Relaxed surfaces of Rb2Li2HfTe4 (C222)

Miller indices refer to the conventional cell with roughly a = 6.7 Å, b = 14.9 Å, c = 6.7 Å. A slab's termination, or an adsorbate's site, needn't be the most stable one. Unless it was free, the lattice is the bulk crystal's, which may come from another functional.

A (010) slab (2 Hf, 4 Li, 4 Rb and 8 Te atoms), relaxed in r2SCAN+rVV10:
18
Lattice="6.5672 0 0 0 6.583 0 0 0 30.4508" pbc="T T F"
Rb 1.771 1.787 8.564
Te 4.984 1.546 10.021
Te 1.529 5.005 10.015
Li 6.461 3.296 11.572
Li 3.279 6.481 11.565
Hf 6.525 6.55 11.581
Te 1.576 1.586 13.039
Te 4.984 5.004 13.198
Rb 4.884 1.663 15.22
Rb 1.683 4.954 15.231
Te 1.583 1.712 17.253
Te 4.992 4.878 17.412
Li 0.106 0.005 18.879
Li 3.288 3.189 18.886
Hf 0.042 3.259 18.869
Te 5.039 1.714 20.436
Te 1.583 4.837 20.43
Rb 4.796 5.078 21.887

A (010) slab (2 Hf, 4 Li, 4 Rb and 8 Te atoms), relaxed in r2SCAN+rVV10 with the first 7 atoms held:
18
Lattice="6.5672 0 0 0 6.583 0 0 0 28.3542" pbc="T T F"
Rb 4.882 1.646 13.129
Rb 1.685 4.937 13.129
Te 1.575 1.71 15.225
Te 4.992 4.873 15.225
Li 0 0 16.767
Hf 0 3.292 16.767
Li 3.284 3.292 16.767
Te 5.019 1.552 8.234
Te 1.548 5.031 8.234
Li 3.284 0 9.62
Li 0 3.292 9.626
Hf 0 0 9.765
Te 1.61 1.619 11.301
Te 4.957 4.964 11.301
Te 5.008 1.727 18.412
Te 1.559 4.856 18.412
Rb 1.73 1.559 19.996
Rb 4.838 5.024 19.996

A (021) slab (6 Hf, 12 Li, 12 Rb and 24 Te atoms), relaxed in r2SCAN+rVV10 with the first 24 atoms held:
54
Lattice="10.3389 0 0 -4.1916 12.481 0 0 0 30.5247" pbc="T T F"
Te 5.707 0.248 12.59
Te 3.611 6.489 12.59
Li 3.034 1.019 12.825
Li 0.938 7.259 12.825
Te -0.728 5.032 13.06
Te -2.824 11.272 13.06
Rb 6.085 3.78 14.076
Rb 3.989 10.02 14.076
Te 2.53 2.518 15.126
Te 0.434 8.759 15.126
Hf 0.948 0.318 15.262
Li -0.1 3.439 15.262
Hf -1.148 6.559 15.262
Li -2.195 9.679 15.262
Te 8.698 1.117 15.399
Te 6.603 7.358 15.399
Rb 3.007 6.218 16.449
Rb 0.911 12.459 16.449
Te -0.56 5.088 17.465
Te -2.656 11.328 17.465
Li 7.106 5.859 17.7
Li 5.01 12.099 17.7
Te 5.44 3.631 17.935
Te 3.344 9.871 17.935
Li 2.849 10.06 8.012
Te 3.409 6.574 8.127
Te 1.387 12.4 8.219
Rb 0.181 5.054 9.368
Rb -1.962 11.314 9.412
Te 6.754 3.852 10.207
Li 4.11 4.809 10.246
Te 4.565 10.2 10.233
Hf 5.191 1.642 10.274
Te 2.561 2.396 10.416
Hf 3.031 7.939 10.372
Te 0.382 8.639 10.464
Li 1.86 11.003 10.577
Rb 7.105 7.503 11.633
Rb 9.221 1.356 11.673
Rb 1.99 2.392 18.849
Rb -0.076 8.575 18.892
Li 6.21 2.048 19.949
Te 8.805 1.051 20.061
Te 6.662 7.24 20.111
Hf 2.921 11.378 20.152
Hf 5.019 5.053 20.252
Te 2.438 5.872 20.318
Li 3.961 8.228 20.275
Te 0.334 12.255 20.29
Rb -3.445 10.783 21.12
Rb -1.223 4.612 21.152
Te 5.753 3.449 22.307
Te 3.441 10.054 22.395
Li 5.97 0.701 22.512

A (110) slab (6 Hf, 12 Li, 12 Rb and 24 Te atoms), relaxed in r2SCAN+rVV10:
54
Lattice="7.9853 0 0 0 13.1344 0 0 0 33.8933" pbc="T T F"
Li 3.434 0.382 7.986
Rb 6.704 8.224 8.211
Te 4.97 5.044 8.8
Te 5.077 11.583 8.864
Te 2.169 1.513 10.04
Te 1.963 8.188 10.019
Li 4.238 3.295 10.83
Hf 4.009 6.573 10.803
Li 4.006 9.849 10.88
Rb 0.016 4.808 10.991
Hf 4.228 13.123 10.971
Rb 0.111 11.478 11.168
Te 6.019 8.151 11.764
Te 6.208 1.572 11.88
Te 3.261 4.963 12.881
Te 3.387 11.555 13.013
Li 5.341 6.512 13.888
Rb 1.425 8.207 13.863
Rb 1.522 1.68 13.958
Li 5.461 13.12 14.016
Te 7.479 4.944 14.831
Te 7.59 11.552 14.918
Te 4.712 8.139 16.097
Te 4.729 1.521 16.213
Li 6.783 3.254 16.947
Rb 2.779 4.854 16.884
Hf 6.751 6.544 16.893
Li 6.785 9.821 16.946
Rb 2.804 11.421 17.01
Hf 6.816 13.111 17
Te 0.853 8.088 17.681
Te 0.871 1.572 17.796
Te 5.977 4.984 18.975
Te 6.089 11.511 19.062
Li 0.121 6.552 19.877
Rb 4.061 8.248 19.935
Rb 4.157 1.64 20.03
Li 0.241 13.079 20.006
Te 2.196 4.988 20.88
Te 2.321 11.531 21.013
Te 7.36 8.139 22.013
Te 7.548 1.584 22.129
Rb 5.471 4.911 22.725
Hf 1.354 6.555 22.922
Rb 5.567 11.375 22.902
Li 1.576 3.282 23.014
Hf 1.574 0.006 23.09
Li 1.344 9.862 23.063
Te 3.62 1.621 23.875
Te 3.414 8.08 23.854
Te 0.505 5.016 25.03
Te 0.613 11.611 25.093
Rb 6.864 1.657 25.683
Li 2.148 6.949 25.908

A (001) slab (4 Hf, 8 Li, 8 Rb and 16 Te atoms), relaxed in r2SCAN+rVV10 with the first 14 atoms held:
36
Lattice="7.9853 0 0 2.5583 11.9955 0 0 0 29.0344" pbc="T T F"
Te 0.699 2.193 12.809
Te 4.572 3.805 12.809
Te 5.971 8.191 12.809
Te 9.844 9.802 12.809
Rb 3.993 0 12.919
Rb 1.279 5.998 12.919
Li 6.629 2.999 14.517
Li 3.915 8.997 14.517
Rb 2.636 2.999 16.115
Rb 7.908 8.997 16.115
Te 5.876 0.923 16.225
Te 7.381 5.075 16.225
Te 3.163 6.92 16.225
Te 4.667 11.073 16.225
Li 3.915 8.997 8.096
Te 3.194 6.947 9.591
Te 4.636 11.046 9.591
Te 5.861 0.885 9.686
Rb 2.636 2.999 9.653
Te 7.397 5.112 9.686
Rb 7.908 8.997 9.772
Li 7.935 0.022 11.247
Hf 6.629 2.999 11.184
Li 5.322 5.976 11.247
Hf 3.915 8.997 11.241
Hf 6.629 2.999 17.788
Li 5.272 6.025 17.782
Li 2.558 11.968 17.782
Hf 3.915 8.997 17.852
Rb 9.25 6.181 19.334
Rb 6.565 11.813 19.334
Te 0.687 2.237 19.435
Te 4.585 3.761 19.435
Te 5.963 8.127 19.371
Te 9.852 9.866 19.371
Li 6.629 2.999 20.926
